Relaxed structures: amorphous SiO2/HfO2 with an oxide layer of 50% Be and 50% Yb

Each slab has the added oxide between SiO2 below and HfO2 above. Learned potentials melted, quenched and relaxed it. DFT then relaxed only its middle, for up to 12 steps.

A slab (Be4Hf24O106Si24Yb4), relaxed in r2SCAN:
162
Lattice="10.5 0 0 0 10.5 0 0 0 28" pbc="T T F"
O 8.038 7.598 5.081
O 9.515 9.741 5.104
O 1.297 8.131 5.167
O 1.598 0.231 5.331
O 1.614 5.299 5.284
O 8.597 4.931 5.467
O 2.584 2.646 5.581
O 6.602 9.758 5.56
Si 8.099 9.102 5.711
Si 0.568 9.525 5.664
O 4.185 0.449 6.042
Si 8.619 6.443 6.045
Si 1.216 6.733 6.008
O 0.085 3.268 6.079
Si 1.607 3.85 6.089
Si 2.69 1.112 6.164
O 10.165 6.702 6.447
Si 9.147 3.828 6.543
O 7.977 2.748 6.709
Si 5.559 10.349 6.7
O 2.138 6.81 7.343
O 8.351 9.051 7.323
O 0.426 9.484 7.291
O 6.371 1.012 7.447
O 7.773 6.522 7.418
O 2.039 4.202 7.607
O 2.243 1.185 7.733
O 9.152 0.88 7.909
Si 7.746 1.691 7.904
O 5.19 9.317 7.932
O 9.245 4.48 8.051
Si 9.56 9.828 8.079
Si 2.451 5.575 8.355
Si 8.066 5.465 8.599
O 4.051 5.562 8.601
O 6.657 4.666 8.678
Si 2.609 0.833 9.265
O 4.215 0.602 9.424
O 7.458 2.135 9.425
Si 5.25 4.882 9.448
Si 4.989 9.653 9.459
O 9.56 9.441 9.646
O 1.905 9.916 9.666
O 1.681 5.773 9.78
O 5.015 3.336 9.979
O 8.503 6.155 9.954
O 6.448 9.785 10.123
O 4.055 8.563 10.216
O 2.222 1.859 10.514
Si 6.389 2.608 10.535
O 5.582 5.768 10.797
Si 2.673 9.132 10.881
Si 9.458 9.554 11.249
Si 1.686 6.255 11.333
Be 8.665 6.684 11.327
O 7.194 3.73 11.395
O 1.819 7.878 11.426
O 6.027 1.416 11.569
Si 6.628 10.402 11.614
O 8.25 0.059 11.86
Si 6.55 5.117 11.921
O 9.019 8.109 11.885
O 3.175 10.325 11.9
Si 2.688 1.393 12.016
O 0.175 10.231 12
O 2.947 5.585 12.093
O 0.278 5.829 12.114
O 7.776 6.009 12.49
O 5.928 9.44 12.645
O 3.559 2.604 12.781
O 1.702 1.221 13.317
O 5.7 4.65 13.265
O 9.456 3.826 13.623
Hf 3.663 4.543 13.56
Si 10.463 5.098 13.576
Yb 10.126 0.848 13.7
Yb 8.296 8.13 14.011
O 1.461 4.732 14.131
Be 5.557 9.772 14.095
O 4.606 0.493 14.672
Yb 7.7 4.722 14.667
O 9.652 6.116 14.657
O 6.803 6.754 14.731
O 9.859 9.493 14.827
O 7.115 9.772 14.787
Hf 3.024 1.601 14.879
O 4.713 8.565 14.883
O 4.334 5.911 15.247
O 0.961 2.291 15.342
O 3.262 3.533 15.308
Si 5.377 7.185 15.326
O 8.665 1.522 15.389
Be 1.583 3.798 15.373
Be 7.39 0.573 15.501
O 6.363 4.242 16.513
Hf 9.943 2.447 16.648
O 8.838 4.237 16.567
O 8.588 7.578 16.589
O 6.406 0.755 16.695
O 0.855 4.374 16.695
Yb 4.713 9.894 16.696
O 3.015 0.881 16.763
O 0.717 7.603 16.798
Hf 9.926 9.171 16.786
O 5.636 7.441 16.95
Hf 9.872 5.97 17.004
O 0.189 0.528 17.066
Hf 4.663 5.077 17.196
O 3.675 3.568 17.936
O 3.056 6.061 17.988
O 3.098 9.256 18.072
O 8.412 9.506 18.12
O 8.619 2.273 18.233
Hf 7.221 7.719 18.225
Hf 1.783 0.481 18.276
Hf 7.39 4.039 18.266
Hf 7.274 0.743 18.427
Hf 1.942 4.24 18.393
O 8.391 5.927 18.427
Hf 1.986 7.672 18.369
O 0.966 2.41 18.679
O 5.861 5.613 18.774
O 0.598 5.899 18.801
O 0.642 9.298 18.811
O 5.972 9.429 18.766
O 6.141 2.433 18.883
O 1.887 0.62 20.437
O 7.137 0.62 20.441
O 1.885 4.12 20.439
O 7.137 4.12 20.443
O 1.887 7.62 20.435
O 7.139 7.619 20.441
O 4.609 0.62 20.633
O 9.858 0.62 20.629
O 4.607 4.118 20.633
O 9.857 4.121 20.634
O 4.611 7.619 20.632
O 9.858 7.62 20.633
Hf 0.473 2.371 20.92
Hf 5.724 2.37 20.925
Hf 0.472 5.871 20.919
Hf 5.724 5.868 20.924
Hf 0.474 9.37 20.918
Hf 5.725 9.369 20.923
Hf 3.137 0.618 22.023
Hf 8.39 0.618 22.024
Hf 3.136 4.117 22.023
Hf 8.387 4.119 22.027
Hf 3.137 7.618 22.02
Hf 8.388 7.62 22.026
O 1.842 2.372 22.395
O 4.284 2.369 22.45
O 7.093 2.372 22.4
O 9.535 2.368 22.447
O 1.841 5.874 22.394
O 4.282 5.867 22.445
O 7.091 5.871 22.399
O 9.534 5.87 22.448
O 1.843 9.373 22.393
O 4.284 9.368 22.446
O 7.093 9.372 22.398
O 9.536 9.37 22.446

A slab (Be4Hf24O106Si24Yb4), relaxed in r2SCAN:
162
Lattice="10.5 0 0 0 10.5 0 0 0 28" pbc="T T F"
O 6.117 7.909 5.115
O 3.55 8.438 5.053
O 0.806 8.001 5.248
O 8.722 7.001 5.286
O 2.307 5.9 5.495
O 5.354 0.035 5.713
Si 2.321 7.546 5.676
Si 4.986 8.916 5.74
O 6.654 5.325 5.756
Si 7.18 6.887 5.846
O 6.625 2.439 6.117
Si 10.06 7.42 6.152
Si 6.469 0.862 6.637
O 7.717 10.283 6.581
O 0.992 3.598 6.688
Si 6.401 3.985 6.698
Si 1.484 5.181 6.743
O 0.138 6.085 6.913
O 9.618 8.591 7.204
O 4.889 4.062 7.268
O 7.299 7.582 7.331
O 2.421 7.739 7.29
O 4.834 8.659 7.346
Si 8.091 9.01 7.569
O 7.447 4.266 7.897
Si 1.266 2.675 8.023
O 2.571 5.163 7.969
O 0.709 1.144 8.136
Si 3.432 8.661 8.14
O 2.777 10.134 8.133
O 2.889 2.609 8.214
O 6.251 1.048 8.262
Si 3.678 4.028 8.334
O 7.643 9.495 9.034
Si 1.58 0.171 9.106
O 0.599 3.658 9.219
Si 7.367 4.857 9.392
O 6.256 6.043 9.419
O 4.057 7.877 9.518
Si 7.007 0.423 9.563
O 8.929 5.32 9.591
O 0.628 9.537 9.749
O 8.272 1.43 9.86
O 4.172 4.2 9.856
Si 10.092 4.403 10.227
O 2.238 1.008 10.332
Si 5.328 7.112 10.261
O 7.15 3.706 10.535
O 6.023 0.438 10.817
Si 8.144 2.483 11.077
O 6.331 8.008 11.145
O 9.608 3.219 11.249
Si 10.432 9.413 11.241
O 8.854 9.458 11.287
Si 4.048 4.64 11.406
O 0.105 5.408 11.446
O 4.748 6.15 11.508
Be 7.834 8.376 11.487
O 0.426 7.964 11.817
Si 1.984 0.925 11.932
O 2.57 4.838 11.929
O 0.602 0.084 12.156
Si 10.019 6.741 12.325
O 8.444 7.073 12.271
O 4.834 3.552 12.356
O 7.807 1.829 12.492
O 3.19 0.046 12.635
O 1.816 2.368 12.606
Yb 5.739 0.864 12.83
Hf 1.063 4.159 13.044
Yb 6.174 7.05 13.284
O 6.726 9.385 13.275
O 6.614 5.087 13.508
Si 5.643 3.875 13.78
O 0.066 6.173 13.756
O 6.311 2.497 14.234
O 10.441 3.223 14.494
Hf 2.887 10.291 14.638
O 4.145 1.274 14.694
Yb 8.431 2.389 14.659
O 2.071 4.917 14.67
O 4.54 6.759 14.687
Si 7.507 9.508 14.681
O 1.367 8.691 14.759
O 9.005 10.162 14.775
O 4.499 4.066 14.978
Be 3.657 5.454 15.101
O 7.449 7.9 15.206
Hf 1.089 6.749 15.436
O 6.603 0.053 15.507
O 1.372 0.796 15.452
Be 4.087 2.578 15.462
O 7.904 4.103 15.724
O 3.848 9.103 15.939
Hf 0.144 9.839 15.936
Be 4.273 7.531 16.033
Yb 1.181 3.455 16.215
O 9.842 7.859 16.196
O 2.938 6.248 16.488
O 3.134 2.594 16.703
Si 8.262 7.677 16.672
O 8.35 1.776 16.848
O 0.359 5.458 16.757
Hf 6.934 3.984 17.329
O 1.594 8.963 17.279
Hf 6.812 0.348 17.461
O 8.128 6.239 17.455
O 7.786 8.98 17.497
O 5.809 2.326 17.663
O 5.367 5.041 17.732
O 4.762 7.58 17.659
O 10.31 0.083 17.971
Hf 3.598 9.16 17.998
O 0.134 3.383 18.117
O 4.968 0.11 18.154
Hf 3.924 2.066 18.441
Hf 9.719 5.365 18.392
Hf 3.772 5.854 18.354
Hf 9.435 1.843 18.505
O 8.212 3.902 18.916
O 10.246 7.23 18.871
O 2.656 0.446 19.001
O 3.046 3.954 18.988
Hf 0.573 8.92 18.953
O 7.905 0.646 19.111
O 2.573 7.591 19.084
O 4.093 2.193 20.625
O 9.342 2.19 20.624
O 4.094 5.681 20.624
O 9.342 5.687 20.623
O 4.096 9.182 20.619
O 9.348 9.184 20.623
O 1.563 2.185 20.814
O 6.813 2.187 20.818
O 1.564 5.684 20.815
O 6.814 5.685 20.82
O 1.568 9.185 20.822
O 6.819 9.183 20.812
Hf 2.68 0.437 21.104
Hf 7.931 0.437 21.1
Hf 2.683 3.936 21.106
Hf 7.932 3.936 21.106
Hf 2.683 7.434 21.102
Hf 7.934 7.434 21.105
Hf 0.094 2.185 22.208
Hf 5.345 2.185 22.21
Hf 0.096 5.684 22.209
Hf 5.345 5.683 22.211
Hf 0.095 9.184 22.211
Hf 5.348 9.182 22.203
O 1.239 0.437 22.633
O 4.048 0.438 22.575
O 6.49 0.432 22.625
O 9.296 0.439 22.576
O 1.243 3.933 22.632
O 4.049 3.942 22.584
O 6.494 3.932 22.635
O 9.3 3.942 22.581
O 1.245 7.433 22.631
O 4.052 7.435 22.574
O 6.495 7.437 22.632
O 9.302 7.437 22.581

A slab (Be4Hf24O106Si24Yb4), relaxed in r2SCAN:
162
Lattice="10.5 0 0 0 10.5 0 0 0 28" pbc="T T F"
O 10.174 3.996 5.041
O 0.719 6.55 5.108
O 10.313 9.225 5.201
O 7.575 3.194 5.342
O 9.475 1.37 5.432
O 2.319 4.42 5.419
O 6.128 1.006 5.518
Si 9.132 2.937 5.749
O 4.923 3.544 5.693
Si 0.816 5 5.673
Si 0.765 8.012 5.812
O 2.261 8.677 5.872
Si 6.217 2.586 6.02
O 4.152 6.164 5.961
Si 10.264 0.127 6.085
O 5.412 8.695 6.095
Si 3.755 4.588 6.192
O 3.888 0.28 6.272
O 1.303 0.606 6.301
Si 5.433 10.312 6.413
Si 2.505 10.096 6.674
Si 4.936 7.294 6.838
O 0.504 5.069 7.271
O 6.242 6.45 7.285
O 9.269 3.171 7.353
O 0.287 7.834 7.356
O 9.679 10.195 7.548
O 6.409 2.52 7.645
O 8.171 8.088 7.706
O 3.454 4.271 7.755
O 6.099 10.469 7.896
Si 9.75 4.507 8.138
O 4.032 7.667 8.142
Si 9.619 8.668 8.106
O 8.523 5.543 8.264
Si 7.463 6.754 8.278
O 2.544 9.824 8.266
Si 6.594 1.3 8.706
Si 3.351 8.716 9.159
O 8.114 1.038 9.281
Si 3.212 4.094 9.326
O 2.354 2.724 9.436
O 10.221 4.095 9.609
O 6.598 7.151 9.59
O 9.611 9.141 9.676
O 5.488 1.363 9.916
Si 9.355 0.253 10.043
O 0.357 0.936 10.008
O 4.671 4.052 10.061
O 2.41 5.299 10.066
O 2.346 7.929 10.142
O 4.463 9.438 10.076
Si 1.709 1.72 10.539
Si 4.559 0.378 10.826
O 2.993 0.841 11.027
Be 0.086 3.753 11.006
Si 2.142 6.585 11.008
O 8.576 6.964 11.046
Si 6.954 7.001 11.129
Si 5.392 4.151 11.496
O 0.603 6.557 11.492
O 8.795 0.224 11.588
O 6.371 5.544 11.602
O 1.137 2.663 11.743
O 6.497 3.101 11.925
Si 9.778 7.206 12.106
O 6.436 8.084 12.169
O 5.228 0.181 12.297
O 9.816 4.027 12.268
O 3.07 6.586 12.335
O 10.072 8.713 12.615
O 4.271 4.307 12.658
Yb 7.915 4.35 12.836
Si 9.377 10.133 12.986
O 9.137 6.399 13.349
Si 3.755 5.629 13.479
Hf 6.137 9.462 13.506
O 10.391 0.696 13.623
Hf 10.493 2.691 13.687
O 8.103 9.855 14.035
O 4.998 6.404 14.12
O 8.57 2.814 14.183
O 2.713 5.113 14.589
Be 6.344 6.412 14.704
O 7.337 5.2 14.917
O 4.911 9.595 15.01
O 10.482 4.765 15.184
O 6.982 7.782 15.197
O 1.193 2.48 15.31
Hf 9.144 6.186 15.312
Be 8.252 8.976 15.534
O 9.658 8.132 15.665
Yb 4.055 1.006 15.931
Yb 7.377 3.184 15.907
O 6.066 1.583 16.098
Hf 1.766 4.345 16.12
O 3.596 3.121 16.667
Hf 5.677 8.363 16.775
O 7.528 9.761 16.827
O 4.259 7.045 16.931
O 9.066 2.524 16.965
Yb 0.459 1.448 17.127
Be 6.466 0.566 17.238
O 2.425 0.478 17.261
O 1.603 6.074 17.318
O 9.344 6.292 17.323
O 10.176 9.922 17.472
O 4.983 10.157 17.506
Hf 0.141 7.934 17.556
O 7.205 4.343 17.941
O 1.374 3.215 18.006
O 6.802 7.476 18.14
O 1.897 8.405 18.438
O 7.177 1.133 18.549
Hf 3.174 6.666 18.506
Hf 3.218 3.032 18.633
Hf 8.558 10.097 18.66
Hf 8.367 2.899 18.795
Hf 8.023 6.087 18.755
Hf 3.318 9.944 18.75
O 3.937 4.821 19.133
O 9.671 1.242 19.234
O 9.39 8.144 19.161
O 4.024 1.297 19.284
O 9.369 4.595 19.343
O 4.296 8.238 19.281
O 2.996 2.971 20.863
O 8.247 2.974 20.868
O 2.988 6.457 20.866
O 8.238 6.458 20.868
O 2.995 9.961 20.865
O 8.247 9.961 20.866
O 0.271 2.963 21.058
O 5.522 2.967 21.061
O 0.264 6.46 21.062
O 5.514 6.466 21.067
O 0.271 9.958 21.055
O 5.517 9.962 21.062
Hf 4.406 1.216 21.35
Hf 9.657 1.21 21.348
Hf 4.401 4.714 21.353
Hf 9.647 4.71 21.354
Hf 4.401 8.213 21.354
Hf 9.652 8.209 21.351
Hf 1.738 2.962 22.446
Hf 1.733 6.458 22.45
Hf 1.737 9.958 22.446
Hf 6.987 9.963 22.448
Hf 6.989 2.966 22.45
Hf 6.984 6.463 22.454
O 3.029 1.214 22.814
O 8.28 1.215 22.815
O 3.025 4.712 22.824
O 8.274 4.714 22.829
O 3.025 8.211 22.821
O 8.277 8.211 22.819
O 0.59 1.208 22.873
O 5.84 1.214 22.876
O 0.583 4.71 22.88
O 5.833 4.714 22.882
O 0.586 8.211 22.878
O 5.836 8.218 22.883

A slab (Be4Hf24O106Si24Yb4), relaxed in r2SCAN:
162
Lattice="10.5 0 0 0 10.5 0 0 0 28" pbc="T T F"
O 3.506 0.895 5.044
O 6.03 0.002 5.171
O 0.724 1.404 5.194
O 8.492 1.073 5.272
O 3.828 8.836 5.483
Si 4.524 10.298 5.707
Si 2.151 1.126 5.927
O 1.508 7.546 6.044
Si 7.138 0.727 6.117
Si 9.848 1.529 6.051
O 7.426 4.479 6.1
O 4.62 3.964 6.156
O 1.972 4.996 6.253
O 9.909 5.659 6.334
O 9.697 3.078 6.458
Si 2.565 8.672 6.527
O 1.912 10.171 6.649
O 6.497 2.115 6.687
Si 0.924 6.165 6.718
O 2.488 2.455 6.823
Si 6.124 3.7 6.759
Si 3.104 3.962 6.823
Si 8.919 4.444 6.806
O 4.598 0.019 7.345
O 7.571 10.186 7.3
O 9.974 0.565 7.364
O 3.237 8.404 8.002
Si 8.942 10.105 8.183
O 6.092 4.233 8.302
O 3.309 4.565 8.289
O 0.801 6.593 8.287
O 8.658 4.427 8.425
O 9.435 8.549 8.417
Si 4.135 9.627 8.63
Si 7.34 4.051 9.289
O 5.578 9.335 9.38
O 8.784 0.308 9.585
O 7.4 2.486 9.666
O 3.029 10.138 9.772
Si 2.969 4.172 9.895
Si 1.128 6.598 9.875
Si 9.553 8.418 10.08
O 1.784 5.228 10.349
O 2.251 2.809 10.363
O 2.164 7.733 10.422
O 10.149 6.969 10.5
O 0.295 9.475 10.495
Si 8.136 1.391 10.567
O 6.985 4.891 10.603
O 8 8.583 10.632
Si 1.933 9.309 10.696
Si 6.529 9.345 10.718
O 4.343 4.453 10.763
O 6.9 0.447 11.198
O 9.219 1.952 11.559
Si 5.729 4.521 11.6
Yb 0.629 2.759 11.801
O 5.631 8.861 11.917
O 2.216 9.698 12.26
O 6.102 3.174 12.485
O 10.472 4.468 12.687
O 5.847 5.595 12.813
O 3.801 1.204 13.005
Yb 5.829 1.096 13.057
Si 2.465 0.425 13.309
O 1.025 1.247 13.422
Yb 5.696 7.65 13.594
Be 6.558 4.366 13.759
O 3.624 6.424 13.902
O 8.02 4.666 13.961
Si 9.585 4.721 13.994
O 6.922 9.769 14.165
Be 3.03 7.702 14.382
O 4.101 8.802 14.46
O 10.122 6.193 14.649
O 10.222 8.936 14.769
O 2.427 0.003 14.927
O 5.578 4.015 15.032
O 10.119 3.614 15.109
O 6.347 1.473 15.179
Hf 0.354 0.283 15.305
Si 0.188 7.513 15.32
Si 7.349 0.159 15.441
Hf 4.156 5.34 15.416
O 1.837 7.571 15.43
O 8.906 0.722 15.54
O 2.495 3.989 15.468
Be 3.645 9.752 15.513
Be 0.98 4.069 15.636
O 5.827 6.831 15.603
Hf 5.907 2.878 16.707
O 0.812 1.681 16.817
O 6.98 9.806 16.834
O 10.447 7.363 17.021
O 3.964 9.37 17.023
O 0.968 9.686 17.023
O 4.182 1.663 17.078
O 7.508 4.266 17.064
O 3.85 6.771 17.109
Yb 9.282 2.799 17.165
O 0.739 4.24 17.173
Hf 5.803 7.95 17.233
O 4.241 4.185 17.256
O 7.419 1.804 17.413
Hf 2.537 2.83 17.393
O 7.789 7.313 17.491
Hf 2.272 8.084 17.507
Si 9.216 7.696 18.105
Hf 4.178 0.234 18.709
Hf 0.69 0.271 18.679
Hf 7.431 0.295 18.706
O 9.413 1.119 18.72
Hf 7.475 5.303 18.704
O 5.789 6.547 18.717
Hf 0.544 5.248 18.813
Hf 4.102 5.436 18.783
O 2.082 6.553 18.8
O 2.388 1.336 18.867
O 9.351 9.067 18.96
O 2.377 3.987 19.135
O 9.335 3.958 19.115
O 9.402 6.452 19.125
O 5.795 9.213 19.069
O 5.766 1.242 19.182
O 5.838 4.107 19.208
O 2.35 9.237 19.169
O 0.593 5.092 20.802
O 4.078 5.093 20.802
O 7.583 5.092 20.798
O 0.592 10.343 20.806
O 4.087 10.341 20.81
O 7.591 10.342 20.812
O 0.592 2.566 21.005
O 4.09 2.565 21.003
O 7.594 2.567 21
O 0.586 7.817 20.998
O 4.086 7.816 21.004
O 7.587 7.816 20.995
Hf 2.341 3.683 21.291
Hf 5.84 3.682 21.284
Hf 9.344 3.681 21.287
Hf 2.336 8.934 21.291
Hf 5.838 8.934 21.294
Hf 9.338 8.934 21.29
Hf 0.592 1.095 22.394
Hf 4.091 1.096 22.394
Hf 7.593 1.099 22.394
Hf 0.586 6.348 22.387
Hf 4.084 6.344 22.388
Hf 7.585 6.346 22.383
O 2.343 2.245 22.821
O 5.844 2.246 22.814
O 9.341 2.246 22.821
O 2.337 5.054 22.764
O 5.833 5.053 22.753
O 9.337 5.055 22.754
O 2.333 7.496 22.817
O 5.838 7.493 22.816
O 9.334 7.496 22.815
O 2.339 10.303 22.766
O 5.84 10.303 22.767
O 9.345 10.303 22.764

A slab (Be4Hf24O106Si24Yb4), relaxed in r2SCAN:
162
Lattice="10.5 0 0 0 10.5 0 0 0 28" pbc="T T F"
O 4.682 3.587 5.073
O 3.889 1.062 5.157
O 7.399 4.626 5.185
O 5.248 6.187 5.151
O 4.439 8.883 5.247
O 2.062 2.992 5.51
O 0.279 1.008 5.59
Si 5.783 4.693 5.568
Si 3.622 2.554 5.796
O 9.86 3.636 5.761
O 8.658 9.953 5.846
O 9.553 6.292 5.919
Si 5.192 7.603 5.945
Si 4.602 10.347 5.954
O 6.201 0.14 6.122
Si 0.587 2.57 6.082
Si 8.778 4.847 6.085
O 6.732 8.081 6.222
O 0.325 8.695 6.357
Si 10.162 10.208 6.387
Si 7.301 9.563 6.625
Si 10.303 7.266 7.011
O 5.727 4.439 7.161
O 4.367 7.405 7.315
O 3.867 2.398 7.416
O 4.069 10.345 7.5
O 8.222 4.952 7.632
O 1.017 6.368 7.626
O 0.714 2.523 7.697
O 10.142 0.188 7.941
O 7.586 9.566 8.227
Si 6.739 4.906 8.318
O 9.318 7.638 8.255
Si 4.22 1.172 8.442
Si 10.347 1.604 8.708
Si 4.479 6.776 8.789
O 5.812 1.353 8.856
O 3.253 5.77 8.913
O 8.691 1.93 9.011
O 5.994 6.165 8.958
Si 1.648 5.723 9.063
Si 8.555 8.682 9.215
O 6.825 3.723 9.435
Si 7.118 2.122 9.536
O 3.174 1.597 9.614
O 1.581 4.132 9.613
O 0.634 1.708 10.09
O 4.439 7.771 10.102
Si 1.997 2.616 10.203
O 1.063 6.774 10.156
O 7.434 8.223 10.213
O 9.862 9.008 10.189
Si 0.156 7.831 11.01
O 6.984 1.63 11.086
Be 7.023 8.442 11.566
Si 4.718 7.597 11.71
O 2.355 2.629 11.767
O 9.663 6.919 11.904
O 1.117 8.671 12.006
O 6.268 7.074 12.053
O 3.632 6.716 12.412
O 4.831 9.114 12.387
Si 6.581 1.733 12.643
O 7.872 8.846 12.765
O 1.234 4.58 13.05
O 5.127 1.079 13.071
O 6.658 3.307 13.104
Hf 8.106 6.725 13.091
Si 2.29 3.318 13.213
O 2.63 10.371 13.204
O 8.974 4.831 13.405
Si 1.434 9.298 13.446
Si 4.247 10.234 13.44
O 7.751 0.986 13.489
O 3.7 4.022 13.578
Be 7.976 3.77 13.82
Be 10.46 5.009 13.769
Yb 2.581 6.071 14.009
O 0.073 9.822 14.267
Hf 8.514 9.876 14.26
O 1.823 2.442 14.487
O 1.872 8.098 14.469
O 6.816 6.102 14.639
Yb 5.451 4.329 14.75
O 8.979 7.627 14.745
O 4.319 9.88 15.038
O 0.472 5.721 15.113
O 7.731 3.519 15.325
O 3.892 5.629 15.577
O 7.192 9.14 15.653
Be 2.18 2.448 15.921
Yb 0.372 8.117 16.021
O 8.532 1.056 16.153
Hf 7.481 7.175 16.152
Si 8.41 2.652 16.45
O 5.161 3.511 16.718
O 2.676 1.299 16.852
O 9.892 3.238 16.902
Hf 3.854 10.133 16.948
O 2.089 3.692 16.995
Hf 0.472 5.032 16.976
O 5.697 0.509 17.199
O 5.84 6.261 17.199
O 9.296 6.493 17.171
O 1.995 9.08 17.285
Hf 3.903 4.897 17.379
O 1.898 6.388 17.367
Hf 7.595 10.246 17.42
O 9.425 9.122 17.454
O 7.751 2.869 17.97
O 7.178 8.37 18.119
O 4.288 8.584 18.268
Yb 5.67 2.161 18.55
Hf 2.427 2.11 18.713
Hf 2.361 7.77 18.724
O 3.892 3.374 18.905
Hf 5.701 7.239 18.872
Hf 9.076 7.63 18.88
Hf 9.553 3.007 19.029
O 0.154 4.673 18.989
O 3.791 0.688 19.087
O 0.45 1.66 19.133
O 3.904 6.142 19.128
O 7.453 0.584 19.204
O 7.507 6.218 19.307
O 0.465 7.592 19.309
O 2.165 4.106 20.748
O 5.664 4.105 20.747
O 2.175 9.356 20.744
O 5.676 9.355 20.749
O 9.17 9.357 20.745
O 9.159 4.107 20.75
O 2.167 1.385 20.938
O 5.669 1.384 20.945
O 9.168 1.388 20.942
O 2.169 6.634 20.942
O 5.671 6.635 20.944
O 9.17 6.635 20.943
Hf 0.417 0.272 21.224
Hf 3.918 0.271 21.228
Hf 7.419 0.271 21.231
Hf 0.418 5.521 21.231
Hf 3.919 5.521 21.229
Hf 7.418 5.52 21.232
Hf 2.165 2.857 22.331
Hf 5.665 2.859 22.333
Hf 9.165 2.857 22.335
Hf 2.172 8.109 22.33
Hf 5.673 8.108 22.334
Hf 9.172 8.108 22.332
O 0.41 4.153 22.704
O 3.914 4.156 22.705
O 7.408 4.153 22.708
O 0.421 9.404 22.697
O 3.923 9.407 22.705
O 7.424 9.404 22.707
O 0.417 1.71 22.755
O 3.913 1.713 22.754
O 7.417 1.71 22.759
O 0.422 6.962 22.758
O 3.92 6.965 22.754
O 7.422 6.961 22.759

A slab (Be4Hf24O106Si24Yb4), relaxed in r2SCAN:
162
Lattice="10.5 0 0 0 10.5 0 0 0 28" pbc="T T F"
O 6.951 3.549 5.087
O 6.337 0.711 5.157
O 8.089 6.135 5.412
O 4.456 2.57 5.457
O 9.718 8.455 5.469
Si 6.037 2.273 5.598
O 7.079 8.586 5.639
O 1.895 8.942 5.621
O 0.237 0.528 5.764
Si 8.378 7.651 6.004
O 2.039 2.406 6.094
Si 7.242 4.876 6.059
O 3.613 6.975 6.148
Si 0.393 9.435 6.063
O 4.548 9.423 6.128
Si 6.135 9.835 6.078
O 5.799 5.492 6.453
Si 3.227 8.515 6.476
O 9.952 2.892 6.585
Si 0.662 1.818 6.67
Si 3.451 2.865 6.713
O 3.433 4.455 6.995
Si 4.321 5.8 7.019
O 6.229 2.314 7.196
O 8.01 4.345 7.404
O 8.595 7.397 7.592
O 6.647 10.227 7.575
O 0.296 9.447 7.676
Si 8.977 3.139 7.867
O 2.76 8.645 8.05
O 3.767 2.085 8.13
Si 6.831 1.205 8.196
O 0.946 1.65 8.28
O 8.358 1.677 8.299
O 4.397 6.359 8.515
Si 1.286 8.733 8.737
O 0.512 7.299 8.914
Si 9.35 7.357 9.05
O 9.975 3.587 9.078
O 5.879 1.195 9.465
Si 4.317 1.624 9.585
Si 0.502 2.451 9.639
O 5.593 4.486 9.687
O 8.701 8.645 9.812
O 3.426 0.408 10.044
Si 4.549 5.678 9.954
O 9.115 6.122 10.09
O 1.305 9.471 10.165
O 1.915 2.961 10.284
O 7.565 2.994 10.626
O 3.132 5.276 10.593
O 6.146 9.067 10.7
O 10.232 1.688 10.838
Si 6.045 3.408 10.812
O 4.608 2.562 10.927
O 5.309 6.652 11.047
Si 7.761 9.133 11.041
Si 2.603 9.936 11.001
O 3.517 8.602 11.176
O 8.05 0.202 11.28
Si 2.137 4.21 11.328
O 0.621 4.775 11.407
Si 9.81 5.712 11.517
Si 5.029 8.222 11.492
Si 9.205 1.123 11.953
Be 8.001 3.534 12.056
O 6.256 4.137 12.281
O 2.287 0.146 12.399
O 8.609 4.994 12.362
O 10.32 6.99 12.361
O 7.961 8.246 12.384
O 2.772 3.795 12.763
O 10.037 0.105 12.896
O 8.447 2.243 12.931
Yb 6.78 6.303 12.98
O 5.275 8.1 13.079
Be 1.061 10.236 13.428
Be 5.55 3.756 13.602
Yb 3.409 1.71 13.722
Si 0.41 7.194 13.875
O 5.572 2.287 13.986
O 0.722 8.772 13.968
O 1.617 6.175 14.072
O 5.154 5.111 14.192
Yb 8.924 9.209 14.199
O 6.927 10.116 14.546
O 1.519 0.659 14.705
Hf 3.202 5.164 14.652
O 7.1 7.334 14.767
Hf 7.327 1.467 14.857
O 9.643 7.077 14.946
O 4.034 10.284 15.008
Hf 5.344 8.63 15.054
O 3.09 3.196 15.184
O 9.252 0.965 15.338
Be 0.26 1.165 15.491
O 3.929 7.223 15.457
Hf 8.18 7.212 16.511
Hf 2.658 10.452 16.456
O 2.547 5.323 16.601
O 6.63 1.814 16.662
O 1.076 1.591 16.823
O 6.442 8.375 16.816
O 1.454 8.774 16.8
O 9.139 8.892 16.985
Yb 2.655 3.259 17.245
O 7.314 5.387 17.231
Hf 2.786 7.218 17.237
O 3.755 1.283 17.533
O 3.883 9.092 17.468
O 9.35 3.287 18.078
O 4.537 3.671 18.051
O 9.514 6.579 18.064
Hf 5.567 1.83 18.26
Hf 0.11 8.539 18.326
O 4.336 6.77 18.407
Hf 0.095 1.844 18.543
Hf 5.612 5.247 18.458
Hf 5.498 8.617 18.519
Hf 8.661 4.937 18.729
O 1.518 7.178 18.885
O 0.802 10.4 18.925
O 1.409 3.185 19
O 6.246 10.47 18.954
O 6.835 3.602 19.07
O 6.76 6.962 19.091
O 0.038 1.687 20.605
O 5.287 1.688 20.612
O 0.038 5.188 20.606
O 5.288 5.187 20.612
O 0.039 8.687 20.607
O 5.289 8.687 20.611
O 2.566 1.682 20.807
O 7.814 1.683 20.807
O 2.566 5.183 20.805
O 7.814 5.184 20.806
O 2.567 8.683 20.803
O 7.816 8.682 20.807
Hf 1.453 3.433 21.09
Hf 6.702 3.433 21.096
Hf 1.453 6.933 21.089
Hf 6.702 6.933 21.096
Hf 1.454 10.432 21.091
Hf 6.703 10.432 21.096
Hf 4.038 1.681 22.196
Hf 9.291 1.682 22.191
Hf 4.038 5.182 22.196
Hf 9.29 5.182 22.192
Hf 4.038 8.681 22.194
Hf 9.291 8.681 22.193
O 0.085 3.434 22.562
O 2.893 3.433 22.618
O 5.334 3.434 22.57
O 8.145 3.433 22.618
O 0.086 6.935 22.564
O 2.893 6.932 22.617
O 5.334 6.936 22.57
O 8.145 6.932 22.62
O 0.085 10.436 22.563
O 2.893 10.432 22.618
O 5.334 10.434 22.568
O 8.146 10.432 22.619
